Relaxed structures from a DFT study of N on O's site in amorphous In-Ga-Zn oxide (In:Ga:Zn = 1:3:2)

They can include metastable forms and reference structures, such as a clean host or a free molecule. Learned potentials proposed many of the starting structures, and made any amorphous part.

A periodic cell (Ga36In12NO95Zn24, charge -1), relaxed in r2SCAN:
168
Lattice="12.8947 0 0 0 12.8947 0 0 0 12.8947" pbc="T T T"
O 11.632 0.177 0.163
O 6.645 10.078 0.204
O 9.374 10.649 0.168
O 9.6 2.845 0.367
Ga 10.569 4.433 0.352
O 6.215 6.925 0.381
O 11.18 8.336 0.361
O 3.243 7.367 0.641
O 6.298 12.704 0.641
Zn 3.52 3.21 0.703
O 6.945 2.942 0.789
Ga 0.681 4.895 0.838
O 12.202 3.671 0.922
In 5.083 8.532 0.973
O 4.116 10.38 1.115
O 0.902 9.707 1.211
Zn 2.3 11.173 1.166
In 6.685 5.068 1.366
Ga 7.653 11.401 1.373
Ga 6.154 1.396 1.494
O 2.2 4.317 1.649
O 0.277 6.546 1.57
Ga 10.065 9.552 1.561
O 8.95 12.866 1.593
O 10.23 5.625 1.695
Zn 1.772 7.898 1.712
Ga 10.743 12.515 1.7
Ga 11.425 7.002 1.759
O 0.881 1.498 1.96
Zn 8.89 1.917 2.114
O 4.459 1.99 2.055
O 11.281 10.832 2.141
O 8.425 9.765 2.404
O 5.018 4.668 2.666
In 12.148 2.531 2.836
Zn 4.66 11.386 2.823
O 2.905 12.2 2.795
O 11.045 8.336 2.949
Zn 2.485 1.171 2.958
O 7.798 5.767 2.959
O 4.921 7.86 3.011
O 7.181 1.453 3.059
O 6.542 11.397 3.061
O 11.218 0.57 3.199
In 12.745 9.852 3.237
O 10.068 3.102 3.28
Ga 1.868 4.346 3.442
Ga 9.384 4.902 3.433
Ga 4.432 6.181 3.55
O 1.467 8.583 3.541
Ga 4.64 3.077 3.588
O 0.067 4.313 3.719
O 2.612 5.968 3.874
O 2.806 2.893 4.048
Ga 7.681 10.18 4.054
O 0.671 11.58 4.147
O 10.683 5.875 4.408
Ga 12.378 0.039 4.531
Ga 7.352 0.292 4.462
Zn 4.559 8.862 4.608
O 8.564 11.765 4.599
O 4.055 10.707 4.678
O 0.006 1.75 4.761
Zn 7.129 5.812 4.828
Ga 1.77 7.352 4.833
O 8.25 4.144 4.928
Ga 2.424 11.592 4.857
In 10.729 7.861 5.049
O 5.449 2.5 5.066
O 5.169 5.845 5.205
O 11.71 9.712 5.193
Ga 12.156 4.99 5.273
O 9.012 9.174 5.28
Zn 9.549 2.748 5.354
O 6.459 9.427 5.446
O 2.677 0.431 5.475
O 0.292 6.642 5.632
O 8.172 1.425 5.818
O 3.289 7.898 5.756
In 10.026 11.004 5.799
O 6.064 12.639 5.76
Zn 6.964 3.198 6.042
O 11.7 12.235 6.136
In 1.374 2.16 6.203
Zn 5.309 10.915 6.246
In 4.415 1.192 6.342
O 10.699 4.057 6.341
N 7.865 6.552 6.42
Ga 7.74 8.361 6.464
Zn 12.868 10.503 6.521
O 1.84 10.623 6.481
O 0.344 4.102 6.608
Ga 4.228 6.561 6.65
Zn 9.541 5.679 6.916
O 10.834 7.225 7.031
O 3.119 2.667 7.071
O 2.938 5.523 7.432
Zn 1.002 5.79 7.389
In 7.36 0.225 7.486
O 9.277 11.829 7.586
Ga 11.754 3.191 7.693
Zn 11.254 0.23 7.826
O 0.003 1.666 7.755
O 6.647 3.865 7.811
O 4.317 10.841 7.894
O 5.379 7.044 7.964
Ga 2.658 10.063 8.032
O 5.474 1.165 8.065
O 10.335 1.912 8.09
Zn 6.936 5.766 8.069
O 8.379 8.916 8.173
O 12.395 9.645 8.236
Ga 3.1 3.957 8.332
Ga 11.884 7.845 8.385
O 6.808 11.364 8.637
O 2.963 8.419 8.732
Ga 8.486 10.668 8.794
O 0.382 6.769 8.874
O 8.827 5.942 8.974
O 7.714 1.393 9.129
Ga 6.223 2.555 9.064
O 11.66 4.311 9.137
O 1.736 3.611 9.501
Ga 4.589 7.646 9.544
Ga 9.01 7.714 9.469
Ga 5.298 10.694 9.471
O 12.035 12.377 9.454
Zn 0.369 1.093 9.595
Ga 9.375 1.796 9.632
O 4.391 3.452 9.591
O 1.788 10.785 9.605
Ga 12.828 10.742 9.666
O 2.223 0.674 9.857
O 10.787 7.863 9.867
Zn 10.039 4.9 10.017
Zn 1.704 7.638 10.018
O 5.53 9.056 10.227
O 6.043 6.033 10.355
O 9.12 10.526 10.44
Zn 2.897 2.341 10.541
O 3.359 6.655 10.573
O 9.299 3.28 10.714
In 0.154 4.224 10.655
Ga 2.638 12.049 10.747
O 6.499 3.105 10.905
Ga 5.242 4.472 10.906
O 4.442 11.641 10.854
O 9.791 0.655 10.992
O 8.288 7.871 11.163
O 12.66 2.157 11.258
O 12.174 10.501 11.387
Zn 11.609 7.195 11.463
O 0.511 7.986 11.528
In 10.481 11.719 11.517
O 11.218 5.292 11.706
Ga 7.152 6.588 11.717
Zn 8.067 9.664 11.857
Zn 10.874 1.796 12.108
Ga 7.98 3.285 12.067
O 1.377 5.215 12.064
Ga 3.081 6.05 12.269
O 2.644 2.08 12.383
O 1.826 12.093 12.417
O 4.354 4.669 12.503
O 7.998 5.115 12.516
Ga 12.803 9.314 12.62
Zn 5.208 11.377 12.599
In 0.864 1.06 12.83

A periodic cell (Ga36In12NO95Zn24, charge -1), relaxed in HSE06:
168
Lattice="12.8947 0 0 0 12.8947 0 0 0 12.8947" pbc="T T T"
O 11.624 0.164 0.167
O 6.644 10.068 0.219
O 9.376 10.641 0.178
O 9.614 2.851 0.361
Ga 10.584 4.43 0.363
O 6.21 6.92 0.394
O 11.175 8.346 0.368
O 3.238 7.37 0.628
O 6.311 12.703 0.643
Zn 3.517 3.212 0.691
O 6.97 2.943 0.798
Ga 0.682 4.9 0.835
O 12.209 3.677 0.937
In 5.074 8.52 0.982
O 4.117 10.369 1.114
O 0.887 9.711 1.204
Zn 2.301 11.167 1.165
In 6.714 5.075 1.379
Ga 7.647 11.396 1.387
Ga 6.171 1.396 1.491
O 2.194 4.315 1.645
O 0.265 6.544 1.558
Ga 10.067 9.557 1.577
O 8.957 12.857 1.6
O 10.239 5.624 1.698
Zn 1.753 7.902 1.686
Ga 10.747 12.511 1.707
Ga 11.42 7.009 1.755
O 0.871 1.5 1.945
O 4.481 1.998 2.034
Zn 8.896 1.917 2.111
O 11.284 10.83 2.156
O 8.431 9.769 2.417
O 5.044 4.671 2.666
In 12.158 2.53 2.841
Zn 4.648 11.369 2.828
O 2.9 12.203 2.8
Zn 2.472 1.169 2.951
O 7.819 5.762 2.964
O 4.913 7.854 3.01
O 11.043 8.335 2.95
O 7.188 1.44 3.06
O 6.534 11.378 3.056
O 11.234 0.574 3.195
In 12.743 9.848 3.244
O 10.079 3.105 3.283
Ga 1.873 4.334 3.436
Ga 9.4 4.902 3.445
Ga 4.437 6.173 3.548
O 1.441 8.562 3.529
Ga 4.652 3.073 3.566
O 0.078 4.295 3.733
O 2.623 5.951 3.867
O 2.825 2.887 4.02
Ga 7.675 10.189 4.058
O 0.673 11.566 4.156
O 10.691 5.884 4.416
Ga 12.385 0.03 4.524
Ga 7.359 0.305 4.479
Zn 4.569 8.852 4.616
O 8.556 11.769 4.603
O 0.048 1.727 4.745
O 4.043 10.696 4.681
Zn 7.14 5.819 4.834
Ga 1.775 7.336 4.812
O 8.254 4.148 4.933
Ga 2.423 11.597 4.871
In 10.709 7.872 5.041
O 5.445 2.504 5.055
O 5.176 5.852 5.201
O 11.693 9.716 5.188
Ga 12.166 4.993 5.277
O 9.009 9.185 5.287
Zn 9.549 2.761 5.365
O 2.686 0.424 5.503
O 6.463 9.431 5.451
O 0.316 6.622 5.628
O 3.289 7.874 5.739
O 8.171 1.429 5.832
In 10.014 11.012 5.797
O 6.065 12.648 5.762
Zn 6.96 3.195 6.04
O 11.681 12.239 6.118
In 1.365 2.151 6.218
Zn 5.301 10.926 6.239
In 4.416 1.213 6.335
O 10.707 4.067 6.348
N 7.869 6.569 6.425
Ga 7.744 8.373 6.472
Zn 12.855 10.499 6.519
O 1.829 10.632 6.49
O 0.341 4.095 6.615
Ga 4.224 6.546 6.645
Zn 9.549 5.702 6.926
O 10.843 7.245 7.013
O 3.108 2.669 7.063
O 2.943 5.508 7.434
Zn 1.011 5.794 7.384
In 7.35 0.224 7.49
O 9.256 11.814 7.576
Ga 11.757 3.204 7.7
Zn 11.268 0.246 7.811
O 0.002 1.676 7.753
O 6.654 3.866 7.813
O 4.311 10.851 7.893
O 5.482 1.184 8.046
O 5.36 7.03 7.966
Ga 2.652 10.086 8.038
O 10.343 1.92 8.098
Zn 6.937 5.769 8.064
O 8.372 8.918 8.186
O 12.387 9.655 8.241
Ga 3.1 3.945 8.335
Ga 11.873 7.859 8.382
O 6.803 11.373 8.644
O 2.951 8.437 8.717
Ga 8.476 10.67 8.8
O 0.375 6.792 8.851
O 8.842 5.941 8.976
O 7.716 1.391 9.121
Ga 6.231 2.559 9.061
O 11.678 4.299 9.16
O 12.06 12.384 9.42
O 1.747 3.608 9.514
Ga 4.563 7.668 9.522
Ga 9.002 7.708 9.475
Ga 5.29 10.707 9.467
Zn 0.383 1.083 9.589
Ga 9.373 1.788 9.631
O 4.397 3.446 9.586
O 1.781 10.788 9.615
Ga 12.822 10.752 9.667
O 2.234 0.665 9.861
O 10.779 7.86 9.862
Zn 10.046 4.885 10.026
Zn 1.691 7.646 10.007
O 5.512 9.065 10.203
O 6.04 6.023 10.366
O 9.098 10.544 10.448
Zn 2.911 2.329 10.543
O 3.349 6.687 10.571
O 9.287 3.269 10.712
In 0.165 4.192 10.669
Ga 2.639 12.046 10.755
O 6.498 3.098 10.908
Ga 5.246 4.464 10.9
O 4.44 11.639 10.86
O 9.816 0.641 10.972
O 8.268 7.865 11.16
O 12.67 2.145 11.271
O 12.157 10.518 11.383
Zn 11.614 7.188 11.455
O 0.495 8.01 11.521
In 10.456 11.71 11.539
O 11.223 5.286 11.717
Ga 7.135 6.588 11.724
Zn 8.067 9.655 11.869
Zn 10.874 1.778 12.111
Ga 7.98 3.293 12.067
O 1.366 5.221 12.059
Ga 3.076 6.057 12.252
O 2.637 2.075 12.383
O 1.827 12.101 12.42
O 4.327 4.667 12.472
O 7.982 5.117 12.519
Ga 12.781 9.327 12.616
Zn 5.219 11.372 12.606
In 0.869 1.057 12.829
